Relaxed point defects in C2ON2 (P63/m)

Each is one defect in a periodic cell, named by the atoms that it adds and removes. Nearby atoms may have rearranged, and its site needn't be the most stable one. Unless it was free, the lattice is the bulk crystal's, which may come from another functional.

Se in place of one N atom (C36N35O18Se, charge +1), loosely relaxed in r2SCAN+rVV10:
90
Lattice="9.0531 0 -5.3424 -4.5266 7.8403 -5.3424 4.5266 7.8403 5.3424" pbc="T T T"
N 2.625 7.894 -9.378
N 5.163 6.303 -9.265
C 0.388 8.987 -6.864
O 0.676 7.792 -6.765
C 5.538 3.673 -6.664
N 3.726 9.417 -6.677
N 2.637 9.71 -6.745
O 6.387 4.572 -6.641
N 3.73 5.187 -6.634
N 3.423 6.275 -6.63
N 6.401 7.728 -6.502
O 6.414 11.14 -6.454
N 7.195 8.527 -6.407
C 7.613 10.85 -6.371
C 8.108 9.475 -6.326
O 2.523 4.808 -4.058
O 7.341 2.975 -4.045
C 9.643 3.63 -4.012
C 8.175 3.873 -4.031
C 0.259 4.083 -4.022
C 1.322 5.075 -4.031
C 7.835 5.291 -4.026
N 6.546 5.591 -4.032
C -1.502 5.767 -3.957
N 5.455 5.873 -4.036
C 10.144 6.066 -3.985
C 8.716 6.446 -3.987
C 0.813 6.45 -3.996
C -0.565 6.86 -3.976
N 1.744 7.385 -3.998
O 8.336 7.612 -3.963
O -0.898 8.074 -3.97
N 2.628 8.089 -3.998
Se -1.636 10.343 -3.996
O 2.521 11.033 -3.987
C 3.386 11.918 -3.987
C 3.076 13.345 -4.031
C 5.405 14.019 -4.018
N 6.329 14.958 -4.028
N -2.783 6.073 -3.938
N 5.545 9.324 -3.913
N 5.198 10.4 -3.923
C 4.819 11.66 -3.94
O 7.095 12.365 -3.898
C 5.895 12.651 -3.943
N 2.593 0.72 -1.582
C 3.539 1.635 -1.642
C 3.096 3.025 -1.622
O 1.91 3.367 -1.553
C 4.207 3.97 -1.578
C 5.895 2.223 -1.487
C 5.634 3.656 -1.501
N 3.869 5.243 -1.511
O 6.515 4.518 -1.439
N 3.559 6.328 -1.441
N 6.377 7.627 -1.353
O 9.829 7.792 -1.4
N 7.163 8.44 -1.356
C 9.466 8.974 -1.375
C 8.069 9.394 -1.362
N 11.682 9.793 -1.372
C 10.399 10.094 -1.358
N 3.739 9.507 -1.325
C 7.566 10.765 -1.312
O 6.365 11.044 -1.279
C 8.629 11.764 -1.303
O 1.908 12.48 -1.269
O 0.79 7.861 -1.174
N 2.659 9.83 -1.247
C 1.386 10.159 -1.155
C 1.069 11.582 -1.169
N -0.743 13.096 -1.185
C 0.448 9.046 -1.098
C -0.37 11.836 -1.088
O 8.202 7.802 1.248
N 1.137 2.427 1.329
C 1.51 4.727 1.347
N 6.329 5.815 1.298
N 5.225 6.066 1.291
C 8.548 6.618 1.288
N 5.465 9.572 1.273
N 5.157 10.659 1.296
O 2.773 4.381 1.354
N 1.974 7.051 1.363
N 2.648 7.957 1.366
O 2.505 11.28 1.375
C 3.354 12.173 1.364
N 6.308 7.776 3.829
N 3.727 9.527 3.96
N 3.487 6.343 4.059

Se in place of one N atom (C36N35O18Se, charge +3), loosely relaxed in r2SCAN+rVV10:
90
Lattice="9.0531 0 -5.3424 -4.5266 7.8403 -5.3424 4.5266 7.8403 5.3424" pbc="T T T"
N 2.747 7.809 -9.347
O 6.547 4.567 -6.786
C 7.463 11.269 -6.768
O 6.294 11.642 -6.838
C 5.67 3.698 -6.709
N 3.859 5.233 -6.673
N 3.506 6.307 -6.66
N 2.53 9.816 -6.658
O 0.706 7.799 -6.561
C 0.308 8.953 -6.647
N 6.738 9.074 -6.557
N 3.587 9.441 -6.565
C 7.797 9.814 -6.641
N 6.825 7.831 -6.238
N 6.444 6.852 -5.811
N 9.989 2.444 -4.136
C 9.615 3.711 -4.068
C 0.376 3.917 -4.087
O 2.639 4.643 -4.057
C 10.108 6.129 -4.053
N -3.409 9.169 -4.149
C 1.432 4.915 -4.044
C -1.401 5.575 -4.026
N -2.684 5.861 -4.006
C 0.918 6.284 -3.952
N 2.671 7.991 -3.95
O 2.572 11.017 -4.048
C 3.462 11.875 -3.991
O 7.184 12.204 -4.015
C 5.996 12.536 -3.966
C 3.185 13.309 -3.987
C 5.539 13.92 -3.953
N 9.785 13.921 -3.994
N 6.474 14.85 -3.978
C -0.481 6.699 -3.92
N 1.834 7.228 -3.947
N 5.221 10.305 -3.863
C 4.888 11.575 -3.933
O 7.342 3.017 -3.81
C 8.201 3.904 -3.813
C 8.739 6.445 -3.814
O -0.847 7.877 -3.811
N 5.53 9.218 -3.785
O 8.188 7.569 -3.718
C 7.896 5.306 -3.568
Se 6.325 5.897 -2.899
O 6.313 4.525 -1.611
C 2.917 2.871 -1.457
C 5.359 3.599 -1.54
C 3.99 3.891 -1.539
N 3.584 5.151 -1.509
N 2.552 0.546 -1.368
C 3.442 1.523 -1.369
C 5.759 2.268 -1.381
O 1.73 3.178 -1.445
N 3.097 6.169 -1.444
O 9.934 7.82 -1.352
N 11.815 9.816 -1.38
C 0.964 11.693 -1.369
C -0.434 12.117 -1.41
O 1.903 12.481 -1.378
N -0.681 13.419 -1.403
C 9.611 9.009 -1.286
N 3.494 9.502 -1.328
N 2.415 9.825 -1.312
C 10.531 10.123 -1.325
C 1.152 10.237 -1.316
C 7.694 10.827 -1.285
O 6.493 11.08 -1.304
C 8.766 11.811 -1.329
C 0.129 9.243 -1.201
C 8.209 9.45 -1.19
N 7.333 8.498 -1.054
O 0.267 8.03 -1.041
N 6.63 7.622 -0.872
O 2.784 4.505 1.106
C 1.583 4.748 1.213
N 1.942 7.114 1.247
N 2.719 7.931 1.217
O 2.621 11.093 1.233
N 5.341 6.08 1.334
N 5.567 9.401 1.272
N 5.273 10.493 1.253
C 3.465 11.995 1.262
N 6.438 5.803 1.351
C 8.688 6.554 1.409
O 8.378 7.749 1.436
N 3.595 6.677 3.948
N 3.848 9.511 3.929
N 6.323 7.55 3.972

Se in place of one N atom (C36N35O18Se, charge -1), loosely relaxed in r2SCAN+rVV10:
90
Lattice="9.0531 0 -5.3424 -4.5266 7.8403 -5.3424 4.5266 7.8403 5.3424" pbc="T T T"
N 5.34 6.327 -9.376
N 2.805 8.056 -9.344
O 6.559 4.579 -6.759
C 5.702 3.692 -6.718
N 3.911 5.232 -6.674
N 3.594 6.319 -6.666
O 0.833 7.824 -6.678
C 0.478 9.008 -6.686
N 6.452 7.644 -6.582
N 7.214 8.481 -6.597
N 2.686 9.814 -6.571
C 7.626 10.812 -6.617
N 3.776 9.518 -6.523
O 6.438 11.122 -6.535
C 0.409 3.872 -4.078
C 1.468 4.875 -4.051
C -1.392 5.52 -4.061
N 8.936 2.492 -4.022
O 6.507 3.602 -3.967
C 8.894 3.793 -4.005
C 7.51 4.32 -3.974
O 2.675 4.609 -4.048
C 10.074 4.687 -4.008
N -2.683 5.824 -4.046
C 7.381 5.78 -3.965
C 9.767 6.13 -3.997
C 0.937 6.227 -4.027
N 6.149 6.229 -3.953
C -0.464 6.631 -4.035
C 8.458 6.752 -3.969
N 1.809 7.208 -3.999
O -0.802 7.823 -4.018
O 8.279 7.979 -3.96
N 2.527 8.082 -3.969
Se -3.272 9.245 -4.03
O 2.758 11.128 -3.961
C 5.04 11.767 -3.951
C 3.609 12.022 -3.966
O 7.309 12.451 -3.964
C 6.112 12.757 -3.969
C 3.288 13.446 -3.988
C 5.628 14.126 -3.995
N 6.542 15.08 -4
N 5.062 6.549 -3.945
N 5.695 9.414 -3.935
N 5.395 10.504 -3.942
N 2.726 0.612 -1.451
O 1.9 3.23 -1.517
C 3.611 1.583 -1.408
C 3.094 2.946 -1.423
N 2.67 9.772 -1.354
N 11.805 9.762 -1.444
C 1.397 10.097 -1.362
C 10.534 10.108 -1.373
C 1.089 11.524 -1.369
O 1.95 12.408 -1.393
C 5.932 2.288 -1.269
C 5.598 3.704 -1.258
C 4.157 3.942 -1.318
N 3.782 5.201 -1.329
N 3.478 6.291 -1.346
N 6.496 7.702 -1.287
O 0.783 7.803 -1.314
O 9.911 7.816 -1.338
N 7.282 8.517 -1.291
C 0.446 8.992 -1.317
C 9.586 9.007 -1.334
C -0.938 9.438 -1.288
N 3.765 9.488 -1.347
C 8.197 9.457 -1.301
C 7.715 10.83 -1.316
O 6.515 11.126 -1.319
C -0.343 11.79 -1.348
C 8.795 11.807 -1.333
N -0.695 13.058 -1.326
O 6.435 4.611 -1.196
N 5.624 9.367 1.247
O 2.19 4.287 1.321
N 6.533 5.89 1.341
N 5.414 6.057 1.334
C 8.765 6.713 1.335
N 1.739 6.949 1.327
N 2.662 7.609 1.311
O 8.416 7.899 1.31
N 5.314 10.455 1.254
O 2.666 11.034 1.258
C 3.491 11.957 1.268
N 3.827 9.421 3.821
N 6.493 7.614 3.869
N 3.531 6.309 4.036

Se in place of one N atom (C36N35O18Se, atomic moments summing to 0.7 μB), loosely relaxed in r2SCAN+rVV10:
90
Lattice="9.0531 0 -5.3424 -4.5266 7.8403 -5.3424 4.5266 7.8403 5.3424" pbc="T T T"
N 5.391 6.229 -9.362
N 2.66 8.045 -9.348
C 5.616 3.71 -6.711
O 6.467 4.606 -6.743
N 3.819 5.236 -6.689
N 3.525 6.329 -6.683
O 0.815 7.828 -6.706
C 0.464 9.012 -6.727
N 3.766 9.508 -6.624
N 2.677 9.811 -6.647
C 7.616 10.817 -6.558
N 6.433 7.658 -6.491
N 7.205 8.484 -6.515
O 6.421 11.114 -6.509
C 0.431 3.834 -4.058
O 2.705 4.54 -4.054
N 9.304 2.577 -4.009
O 6.749 3.486 -3.999
C 9.095 3.852 -4
C 7.685 4.286 -3.994
C 1.504 4.823 -4.048
C -1.322 5.517 -4.034
C 7.495 5.733 -3.971
N -2.593 5.859 -4.026
N 6.239 6.123 -3.952
C 1.01 6.193 -4.027
C 9.883 6.201 -3.982
C -0.376 6.619 -4.025
C 8.531 6.751 -3.966
N 1.904 7.16 -4.013
O -0.714 7.811 -4.016
N 2.659 8 -3.999
O 8.297 7.964 -3.952
Se -2.832 9.498 -4.024
O 2.675 11.078 -3.979
C 4.953 11.737 -3.964
C 3.517 11.981 -3.983
O 7.218 12.462 -3.97
C 6.014 12.738 -3.98
C 3.178 13.4 -4.009
C 5.51 14.103 -4.011
N 6.409 15.065 -4.01
N 5.135 6.368 -3.936
N 5.615 9.384 -3.937
N 5.322 10.476 -3.949
N 2.703 0.625 -1.512
C 3.595 1.59 -1.461
C 3.09 2.96 -1.46
O 1.892 3.244 -1.512
C 4.153 3.952 -1.366
N 3.758 9.502 -1.354
N 11.737 9.804 -1.374
C 10.46 10.129 -1.357
C 5.924 2.287 -1.333
C 5.593 3.705 -1.324
O 6.434 4.607 -1.275
N 3.773 5.21 -1.34
N 3.462 6.298 -1.318
N 6.425 7.696 -1.316
O 0.785 7.819 -1.299
O 9.862 7.832 -1.331
N 7.215 8.506 -1.315
C 0.444 9.006 -1.283
C 9.518 9.019 -1.333
C 8.126 9.454 -1.319
N 2.665 9.792 -1.342
C 1.389 10.113 -1.324
C 7.635 10.825 -1.334
O 6.433 11.113 -1.335
C 1.073 11.536 -1.321
C -0.362 11.799 -1.291
C 8.707 11.812 -1.349
O 1.925 12.428 -1.342
N -0.723 13.065 -1.305
C -0.947 9.441 -1.223
O 2.355 4.396 1.34
C 1.18 4.794 1.346
N 6.421 5.838 1.321
N 5.308 6.041 1.314
C 8.64 6.677 1.312
N 2.666 7.821 1.344
O 8.284 7.859 1.285
N 5.58 9.309 1.263
N 5.309 10.407 1.273
O 2.67 11.043 1.296
C 3.523 11.935 1.297
N 1.814 7.078 1.353
N 6.458 7.639 3.802
N 3.77 9.492 3.948
N 3.509 6.317 4.022

Se in place of one N atom (C36N35O18Se, charge +2, atomic moments summing to 0.7 μB), loosely relaxed in r2SCAN+rVV10:
90
Lattice="9.0531 0 -5.3424 -4.5266 7.8403 -5.3424 4.5266 7.8403 5.3424" pbc="T T T"
N 5.293 6.072 -9.306
N 2.74 7.869 -9.294
O 6.499 4.489 -6.792
C 5.622 3.617 -6.719
N 3.814 5.153 -6.673
N 3.464 6.228 -6.658
N 2.579 9.849 -6.683
C 7.491 11.255 -6.69
O 6.325 11.635 -6.741
O 0.773 7.808 -6.577
C 0.368 8.964 -6.625
N 3.653 9.514 -6.641
C 7.817 9.798 -6.582
N 6.746 9.084 -6.429
N 6.769 7.833 -6.18
N 6.335 6.836 -5.843
N 9.982 2.453 -4.054
O 2.546 11.106 -4.085
C 9.623 3.722 -4.048
C 0.407 3.889 -4.041
O 2.667 4.619 -3.999
C 1.46 4.891 -4.006
C -1.369 5.558 -4.019
N -2.651 5.846 -3.991
C 10.128 6.11 -4.035
C 0.955 6.264 -3.96
C -0.445 6.681 -3.957
N 1.862 7.215 -3.963
N 2.67 8.008 -3.972
N -3.4 9.18 -4.036
C 3.43 11.97 -4.014
O 7.147 12.294 -3.965
C 3.149 13.401 -4.01
O 7.347 3.056 -3.89
C 8.2 3.957 -3.909
C 8.73 6.487 -3.896
O 8.324 7.658 -3.866
O -0.806 7.863 -3.906
N 5.183 10.392 -3.873
C 4.853 11.663 -3.933
C 5.957 12.625 -3.943
C 5.505 14.01 -3.936
N 6.446 14.931 -3.943
C 7.831 5.356 -3.773
N 5.476 9.3 -3.804
Se 6.117 5.676 -3.283
O 6.287 4.581 -1.642
C 5.397 3.624 -1.491
C 5.806 2.285 -1.356
C 2.957 2.865 -1.375
O 1.763 3.149 -1.373
C 4.016 3.889 -1.443
N 3.605 5.147 -1.42
N 3.144 6.176 -1.372
O 1.942 12.439 -1.381
N -0.639 13.391 -1.353
N 2.616 0.537 -1.311
C 3.496 1.521 -1.313
O 9.888 7.743 -1.3
C 9.541 8.928 -1.302
N 3.51 9.441 -1.307
C 8.148 9.366 -1.267
N 11.76 9.746 -1.347
N 2.435 9.778 -1.312
C 10.475 10.042 -1.339
C 1.176 10.195 -1.315
C 7.65 10.741 -1.296
O 6.451 11.023 -1.288
C 0.999 11.655 -1.35
C 8.721 11.734 -1.336
C -0.394 12.089 -1.348
N 1.859 15.383 -1.31
O 0.274 7.987 -1.17
N 7.232 8.43 -1.202
C 0.138 9.207 -1.238
N 6.426 7.639 -1.123
O 2.811 4.484 1.219
O 2.655 11.075 1.238
C 1.604 4.746 1.272
N 6.405 5.9 1.315
N 5.31 6.19 1.295
N 1.957 7.091 1.307
N 2.69 7.953 1.319
N 5.594 9.372 1.32
N 5.303 10.464 1.304
C 3.497 11.976 1.282
C 8.654 6.646 1.394
O 8.341 7.84 1.42
N 3.634 6.649 3.989
N 3.808 9.494 3.997

Se in place of one N atom (C36N35O18Se, charge +1), relaxed in HSE06:
90
Lattice="9.0531 0 -5.3424 -4.5266 7.8403 -5.3424 4.5266 7.8403 5.3424" pbc="T T T"
N 2.6 7.889 -9.389
N 5.18 6.279 -9.269
C 0.383 9.011 -6.858
O 0.67 7.823 -6.753
C 5.55 3.668 -6.664
N 3.708 9.416 -6.677
N 2.63 9.716 -6.736
O 6.396 4.561 -6.64
N 3.756 5.183 -6.65
N 3.456 6.263 -6.643
N 6.404 7.741 -6.465
N 7.199 8.527 -6.377
C 7.62 10.836 -6.36
O 6.426 11.122 -6.436
C 8.113 9.471 -6.311
C 0.269 4.066 -4.061
O 2.508 4.821 -4.101
C 1.309 5.07 -4.065
O 7.373 2.975 -4.03
C 9.661 3.632 -4.006
C 8.194 3.875 -4.019
C 7.848 5.28 -4.011
N 6.562 5.582 -4.016
C -1.503 5.721 -3.973
N 5.483 5.874 -4.023
C 10.147 6.059 -3.968
C 0.791 6.434 -4.017
C 8.725 6.428 -3.967
C -0.589 6.831 -3.987
N 1.718 7.367 -4.019
O -0.958 8.023 -3.971
N 2.581 8.083 -4.016
Se -1.642 10.361 -3.991
O 2.513 11.062 -3.984
C 3.375 11.94 -3.98
C 3.067 13.359 -4.018
C 5.391 14.021 -4.008
N 6.317 14.954 -4.028
N -2.782 6.019 -3.946
O 8.341 7.585 -3.936
N 5.492 9.34 -3.902
N 5.165 10.414 -3.914
C 4.798 11.673 -3.932
O 7.062 12.37 -3.89
C 5.869 12.657 -3.934
N 2.59 0.75 -1.577
C 3.542 1.655 -1.644
C 3.111 3.04 -1.635
O 1.931 3.386 -1.582
C 4.215 3.98 -1.584
C 5.892 2.236 -1.476
C 5.63 3.659 -1.489
N 3.888 5.253 -1.524
N 3.597 6.335 -1.461
O 6.506 4.517 -1.412
O 9.836 7.806 -1.384
N 7.179 8.458 -1.353
C 9.476 8.982 -1.364
C 8.089 9.405 -1.358
N 11.684 9.789 -1.358
N 6.392 7.659 -1.35
N 3.719 9.518 -1.345
N 2.644 9.829 -1.269
C 10.406 10.095 -1.347
C 7.59 10.769 -1.325
O 6.395 11.047 -1.302
C 8.65 11.761 -1.316
O 1.886 12.465 -1.297
O 0.792 7.871 -1.161
C 1.375 10.157 -1.169
C 1.055 11.57 -1.184
N -0.748 13.079 -1.188
C 0.445 9.049 -1.092
C -0.374 11.823 -1.09
N 5.465 9.566 1.231
N 1.148 2.444 1.33
N 6.328 5.842 1.313
N 5.239 6.119 1.308
C 8.542 6.62 1.297
O 8.197 7.797 1.253
N 5.172 10.647 1.252
O 2.535 11.244 1.349
C 3.369 12.144 1.337
O 2.776 4.38 1.367
C 1.526 4.733 1.359
N 1.967 7.054 1.378
N 2.652 7.938 1.374
N 6.302 7.823 3.848
N 3.72 9.521 3.974
N 3.479 6.315 4.056

Se in place of one N atom (C36N35O18Se, atomic moments summing to 0.7 μB), loosely relaxed in HSE06:
90
Lattice="9.0531 0 -5.3424 -4.5266 7.8403 -5.3424 4.5266 7.8403 5.3424" pbc="T T T"
N 5.393 6.2 -9.358
N 2.653 8.016 -9.355
C 5.6 3.702 -6.704
O 6.444 4.594 -6.728
N 3.813 5.224 -6.692
N 3.525 6.309 -6.692
O 0.822 7.835 -6.703
C 0.471 9.013 -6.722
N 2.671 9.811 -6.66
N 3.752 9.511 -6.639
C 7.628 10.815 -6.577
N 6.448 7.685 -6.521
N 7.222 8.497 -6.545
O 6.439 11.109 -6.53
N 9.318 2.582 -4.026
O 6.765 3.484 -4.01
C 9.104 3.843 -4.009
C 0.429 3.857 -4.037
C 7.695 4.278 -4.003
O 2.69 4.562 -4.035
C 1.495 4.841 -4.032
C -1.321 5.525 -4.024
C 7.502 5.714 -3.983
N -2.591 5.857 -4.018
N 6.253 6.118 -3.967
C 1 6.205 -4.022
C 9.876 6.186 -3.984
N 5.167 6.398 -3.954
C -0.381 6.623 -4.016
C 8.532 6.732 -3.974
N 1.893 7.167 -4.011
O -0.724 7.807 -4.006
O 8.288 7.935 -3.966
N 2.648 7.996 -4
N 5.594 9.397 -3.953
Se -2.831 9.503 -4.028
N 5.309 10.482 -3.964
O 2.678 11.092 -3.988
C 4.946 11.742 -3.973
C 3.518 11.989 -3.988
O 7.204 12.454 -3.973
C 6.007 12.732 -3.983
C 3.185 13.401 -4.004
C 5.503 14.09 -4.01
N 6.405 15.045 -4.013
N 2.722 0.63 -1.49
O 1.913 3.237 -1.494
C 3.611 1.593 -1.442
C 3.105 2.954 -1.443
C 4.159 3.946 -1.353
N 11.717 9.799 -1.368
C 10.446 10.129 -1.353
C 5.922 2.286 -1.339
C 5.59 3.696 -1.325
O 6.424 4.597 -1.286
N 3.782 5.201 -1.328
N 3.474 6.281 -1.306
N 6.424 7.715 -1.303
O 0.792 7.833 -1.311
O 9.852 7.846 -1.338
N 7.212 8.514 -1.312
C 0.45 9.013 -1.296
C 9.506 9.025 -1.337
N 3.743 9.503 -1.347
C 8.122 9.457 -1.321
N 2.66 9.795 -1.338
C 1.388 10.118 -1.324
C 7.632 10.822 -1.332
O 6.438 11.109 -1.33
C 1.068 11.533 -1.324
C -0.359 11.797 -1.302
C 8.699 11.803 -1.347
O 1.914 12.422 -1.341
N -0.722 13.058 -1.32
C -0.932 9.449 -1.245
O 2.349 4.392 1.345
C 1.186 4.789 1.346
N 6.433 5.849 1.329
N 5.331 6.063 1.323
C 8.644 6.672 1.321
N 1.804 7.061 1.347
N 2.655 7.792 1.335
O 8.29 7.848 1.301
N 5.573 9.344 1.296
N 5.307 10.433 1.302
O 2.682 11.061 1.313
C 3.528 11.952 1.313
N 6.479 7.654 3.825
N 3.511 6.301 4.005
N 3.741 9.484 3.954

Se in place of one N atom (C36N35O18Se, charge -1), loosely relaxed in HSE06:
90
Lattice="9.0531 0 -5.3424 -4.5266 7.8403 -5.3424 4.5266 7.8403 5.3424" pbc="T T T"
N 5.399 6.302 -9.356
N 2.727 8.04 -9.352
C 5.665 3.688 -6.709
O 6.511 4.577 -6.748
N 3.882 5.224 -6.688
N 3.582 6.305 -6.69
O 0.848 7.848 -6.692
C 0.488 9.025 -6.696
N 6.454 7.667 -6.589
N 7.217 8.49 -6.615
N 3.769 9.521 -6.579
N 2.69 9.824 -6.616
C 7.628 10.811 -6.628
O 6.443 11.11 -6.543
N 8.993 2.497 -4.029
O 6.573 3.587 -3.98
C 8.947 3.795 -4.013
C 0.435 3.868 -4.047
C 7.565 4.309 -3.988
O 2.697 4.573 -4.034
C 10.104 4.702 -4.019
C 1.501 4.853 -4.034
C -1.334 5.535 -4.04
C 7.42 5.76 -3.966
N -2.614 5.858 -4.026
C 9.788 6.136 -4.005
C 0.997 6.208 -4.024
C -0.393 6.627 -4.024
C 8.478 6.741 -3.976
N 1.879 7.176 -4.005
O -0.723 7.812 -4.011
N 2.607 8.031 -3.984
O 8.283 7.958 -3.97
Se -3.228 9.241 -4.045
N 5.357 10.506 -3.95
O 2.731 11.116 -3.971
C 4.997 11.765 -3.957
C 3.571 12.012 -3.974
O 7.252 12.463 -3.967
C 6.058 12.755 -3.973
C 3.245 13.425 -3.995
C 5.567 14.114 -3.999
N 6.476 15.07 -4.005
N 6.19 6.2 -3.944
N 5.115 6.529 -3.928
N 5.642 9.421 -3.944
O 1.926 3.224 -1.501
N 2.745 0.619 -1.438
C 3.627 1.589 -1.4
C 3.115 2.945 -1.409
N 11.767 9.765 -1.416
C 10.499 10.114 -1.358
C 1.069 11.53 -1.358
C -0.356 11.794 -1.351
O 1.919 12.416 -1.368
C 5.939 2.297 -1.3
C 5.6 3.703 -1.277
C 4.167 3.942 -1.31
N 3.789 5.195 -1.311
N 3.482 6.276 -1.316
N 6.461 7.734 -1.274
O 0.788 7.833 -1.327
O 9.882 7.835 -1.338
N 7.255 8.526 -1.293
C 0.441 9.012 -1.326
C 9.554 9.019 -1.334
C -0.938 9.446 -1.304
N 3.742 9.508 -1.331
C 8.172 9.462 -1.309
N 2.656 9.794 -1.339
C 1.386 10.114 -1.35
C 7.693 10.828 -1.322
O 6.498 11.12 -1.325
C 8.763 11.802 -1.337
N -0.715 13.056 -1.34
O 6.429 4.608 -1.224
O 2.222 4.329 1.311
N 6.493 5.872 1.333
N 5.39 6.079 1.321
C 8.71 6.693 1.332
N 1.749 6.964 1.322
N 2.642 7.647 1.311
O 8.351 7.868 1.308
N 5.609 9.363 1.295
N 5.32 10.448 1.295
O 2.698 11.064 1.288
C 3.529 11.972 1.295
N 6.521 7.626 3.874
N 3.777 9.417 3.858
N 3.515 6.298 4.008
